Relaxed structures: LiAlF4

The outermost plane of F on both faces of a (110) film of LiAlF4 was replaced by H, Cl or Br. The film has 18 atoms in its cell. They relaxed, at the in-plane lattice that an earlier step gave it.

A (110) film of LiAlF4, about 9 Å thick, relaxed in PBEsol (Quantum ESPRESSO):
18
Lattice="4.146 0 0 0 5.8633 0 0 0 21.6207" pbc="T T F"
F 3.15 2.932 6.512
Al 0.012 2.932 7.834
F 0.968 1.52 7.871
F 0.968 4.344 7.871
Li 1.929 0 8.05
F 3.234 2.932 9.279
F 3.191 0 9.416
Al 0.015 0 10.81
F 1.027 1.363 10.81
Li 2.12 2.932 10.81
F 1.027 4.5 10.81
F 3.191 0 12.205
F 3.234 2.932 12.341
Li 1.929 0 13.57
F 0.968 1.52 13.75
Al 0.012 2.932 13.786
F 0.968 4.344 13.75
F 3.15 2.932 15.109

A (110) film of LiAlF4, about 9 Å thick, with H for the outermost F, relaxed in PBEsol (Quantum ESPRESSO):
18
Lattice="4.146 0 0 0 5.8633 0 0 0 21.5951" pbc="T T F"
H 3.19 2.932 6.484
F 0.98 1.541 7.828
Al 4.108 2.932 7.77
F 0.98 4.322 7.828
Li 1.865 0 8.123
F 3.245 2.932 9.265
F 3.208 0 9.395
Al 0.017 0 10.798
F 1.046 1.35 10.798
Li 2.124 2.932 10.798
F 1.046 4.514 10.798
F 3.208 0 12.2
F 3.245 2.932 12.331
Li 1.865 0 13.472
F 0.98 1.541 13.767
Al 4.108 2.932 13.825
F 0.98 4.322 13.767
H 3.19 2.932 15.111

A (110) film of LiAlF4, about 9 Å thick, with Cl for the outermost F, relaxed in PBEsol (Quantum ESPRESSO):
18
Lattice="4.146 0 0 0 5.8633 0 0 0 21.5951" pbc="T T F"
Cl 3.091 2.932 6.006
Al 0.043 2.932 7.803
F 0.975 1.507 7.917
F 0.975 4.356 7.917
Li 1.966 0 8.034
F 3.2 2.932 9.206
F 3.191 0 9.415
Al 0.031 0 10.798
F 1.023 1.377 10.798
Li 2.136 2.932 10.798
F 1.023 4.487 10.798
F 3.191 0 12.18
F 3.2 2.932 12.39
Li 1.966 0 13.561
F 0.975 1.507 13.678
F 0.975 4.356 13.678
Al 0.043 2.932 13.792
Cl 3.091 2.932 15.59

A (110) film of LiAlF4, about 9 Å thick, with Br for the outermost F, relaxed in PBEsol (Quantum ESPRESSO):
18
Lattice="4.146 0 0 0 5.8633 0 0 0 21.5951" pbc="T T F"
Br 3.06 2.932 5.839
Al 0.055 2.932 7.798
F 0.976 1.501 7.931
F 0.976 4.362 7.931
Li 1.981 0 8.029
F 3.194 2.932 9.189
F 3.192 0 9.419
Al 0.037 0 10.798
F 1.024 1.38 10.798
Li 2.143 2.932 10.798
F 1.024 4.483 10.798
F 3.192 0 12.176
F 3.194 2.932 12.406
Li 1.981 0 13.566
F 0.976 1.501 13.664
F 0.976 4.362 13.664
Al 0.055 2.932 13.797
Br 3.06 2.932 15.756
